Relaxed structures from a DFT study of the aqueous cleavage of the Ti-N bond of Ti(OOH)(OH)2-NHTi(OH)3 (a cluster model of titanium nitride in peroxide) by H2O2 (keeping its O-O bond); 3 further explicit waters

They can include metastable forms and fragments. Learned potentials proposed many of the starting structures.

The reactants' complex (15 H, 1 N, 12 O and 2 Ti atoms, singlet), relaxed in B3LYP-D4 in a continuum of water:
30
pbc="F F F"
O -2.971 -1.106 0.893
O -2.388 -2.432 0.726
Ti -0.927 -1.351 1.359
O -0.457 -1.965 3.032
O 0.353 -1.57 0.276
N -0.902 0.756 1.631
Ti -0.472 1.984 0.065
O -0.984 1.183 -1.478
O 1.274 2.209 0.158
O -1.416 3.515 0.285
O 3.337 0.302 -1.91
O 3.353 0.763 -0.546
O 2.962 -1.405 0.885
O 0.825 -0.651 -2.135
O -3.316 -0.202 -1.479
H -3.147 -0.763 -0.061
H 0.436 -2.264 3.261
H 0.655 -1.108 -1.257
H -0.202 0.952 2.358
H 2.402 -0.026 -2.034
H 2.058 1.663 -0.162
H -1.062 4.335 0.667
H -1.807 1.024 2.035
H 3.288 -0.085 -0.001
H 3.397 -2.198 0.535
H 1.993 -1.53 0.692
H 0.677 -1.315 -2.826
H -0.35 0.514 -1.869
H -4.086 0.383 -1.548
H -2.523 0.386 -1.554

The products' complex (15 H, 1 N, 12 O and 2 Ti atoms, singlet), relaxed in B3LYP-D4 in a continuum of water:
30
pbc="F F F"
O -2.975 0.335 0.404
O -2.374 0.196 -0.888
Ti -1.056 -1.105 -1.337
O -1.674 -1.985 0.518
O -0.12 0.568 -2.267
N 1.841 0.557 0.863
Ti 0.351 0.59 2.361
O -0.909 1.444 1.652
O 1.039 1.386 3.858
O -0.147 -1.198 2.542
O -1.862 -2.595 -2.102
O -1.351 -1.664 -3.09
O -0.169 2.723 -0.689
O 0.699 -1.562 -0.775
O 2.412 -0.419 -2.575
H -2.25 0.792 0.926
H -1.046 -1.795 1.274
H -0.113 1.392 -1.698
H 2.764 0.282 1.213
H 0.814 0.385 -2.533
H 0.784 2.255 4.206
H 0.32 -1.807 3.137
H 1.543 -0.15 0.165
H 1.948 1.452 0.377
H -0.489 2.354 0.169
H -0.856 3.346 -0.971
H 2.541 -0.939 -3.383
H 0.832 -2.321 -0.187
H -2.478 -1.481 0.767
H 1.981 -1.035 -1.936

An intermediate (15 H, 1 N, 12 O and 2 Ti atoms, singlet), relaxed in B3LYP-D4 in a continuum of water:
30
pbc="F F F"
O 2.296 0.552 -0.806
O 1.123 1.338 -1.119
Ti -0.699 0.533 -0.875
O -2.135 -0.975 -0.444
O 0.484 -1.247 -0.523
N -0.685 0.998 1.181
Ti 0.713 0.22 2.479
O 0.595 -1.441 2.205
O 2.372 0.841 1.853
O 0.293 0.709 4.201
O -2.268 1.462 -1.277
O -1.078 2.221 -1.571
O -1.822 -2.517 1.66
O -0.623 -0.289 -2.868
O 1.262 1.321 -3.841
H 2.418 0.72 0.173
H -2.019 -1.604 0.336
H 0.499 -1.523 0.429
H -1.616 0.761 1.544
H 1.4 -0.904 -0.685
H 2.71 1.696 2.166
H -0.019 0.104 4.892
H -0.617 2.021 1.239
H 1.374 1.485 -2.871
H -1.713 -3.457 1.45
H -0.93 -2.209 1.966
H -0.422 -1.236 -2.921
H 0.071 0.185 -3.408
H -3.059 -0.681 -0.431
H 2.094 0.918 -4.132

An intermediate (15 H, 1 N, 12 O and 2 Ti atoms, singlet), relaxed in B3LYP-D4 in a continuum of water:
30
pbc="F F F"
O -1.803 -1.577 -0.503
O -1.637 -2.769 0.314
Ti -0.689 -1.435 1.309
O 0.444 -2.282 2.444
O -1.97 -0.804 2.381
N 0.047 0.518 0.972
Ti -0.49 1.589 -0.696
O 0.34 0.812 -1.948
O 0.078 3.328 -0.471
O -2.348 1.523 -0.854
O 0.93 -1.88 -0.244
O 0.591 -1.765 -1.636
O -3.528 1.207 1.609
O 3.055 1.152 -1.863
O 3.257 -0.832 -0.048
H -1.146 -1.711 -1.24
H 1.191 -2.855 2.209
H -2.614 -0.069 2.151
H 1.071 0.448 0.963
H 1.877 -1.487 -0.167
H 0.851 3.701 -0.923
H -2.786 0.933 -1.487
H -0.192 1.068 1.804
H 0.555 -0.761 -1.794
H -3.173 1.351 0.695
H -4.462 0.975 1.489
H 3.238 2.03 -1.497
H 2.069 1.109 -1.946
H 3.97 -1.434 -0.314
H 3.274 -0.086 -0.708

An intermediate (15 H, 1 N, 12 O and 2 Ti atoms, singlet), relaxed in B3LYP-D4 in a continuum of water:
30
pbc="F F F"
O 0.328 -2.065 -1.702
O 1.214 -0.915 -1.642
Ti 0.355 -0.99 0.04
O 1.745 -1.828 1.008
O 1.232 0.796 0.559
N -1.317 0.303 -0.597
Ti -1.714 0.61 -2.569
O -1.263 -1.069 -3.377
O -3.507 1.019 -2.797
O -0.726 1.871 -3.042
O -0.939 -2.142 0.812
O -0.923 -1.079 1.794
O 0.918 -1.665 3.557
O 1.313 1.126 3.202
O 0.85 2.87 -1.023
H -0.387 -1.764 -2.412
H 2.638 -1.468 0.883
H 1.25 1.021 1.533
H -1.177 1.21 -0.142
H -0.787 -1.098 -4.223
H -3.825 1.885 -3.095
H 1.678 3.197 -1.407
H -2.157 -0.093 -0.163
H -0.387 -1.431 2.571
H 0.991 -2.395 4.191
H 1.446 -1.911 2.756
H 0.566 1.631 3.561
H 1.171 0.206 3.513
H 0.314 2.545 -1.791
H 1.1 1.621 0.002

A reactant or product on its own (4 H, 6 O and 1 Ti atoms, singlet), relaxed in B3LYP-D4 in a continuum of water:
11
pbc="F F F"
O -1.783 1.358 0.104
O -0.632 1.715 0.921
Ti 0.021 0.173 0.017
O 0.047 0.413 -1.795
O -0.742 -1.331 0.706
O 1.673 0.493 0.892
O 2.022 -0.597 -0.007
H -2.433 0.998 0.742
H 0.828 0.196 -2.331
H -1.129 -2.043 0.172
H 2.128 -1.375 0.579
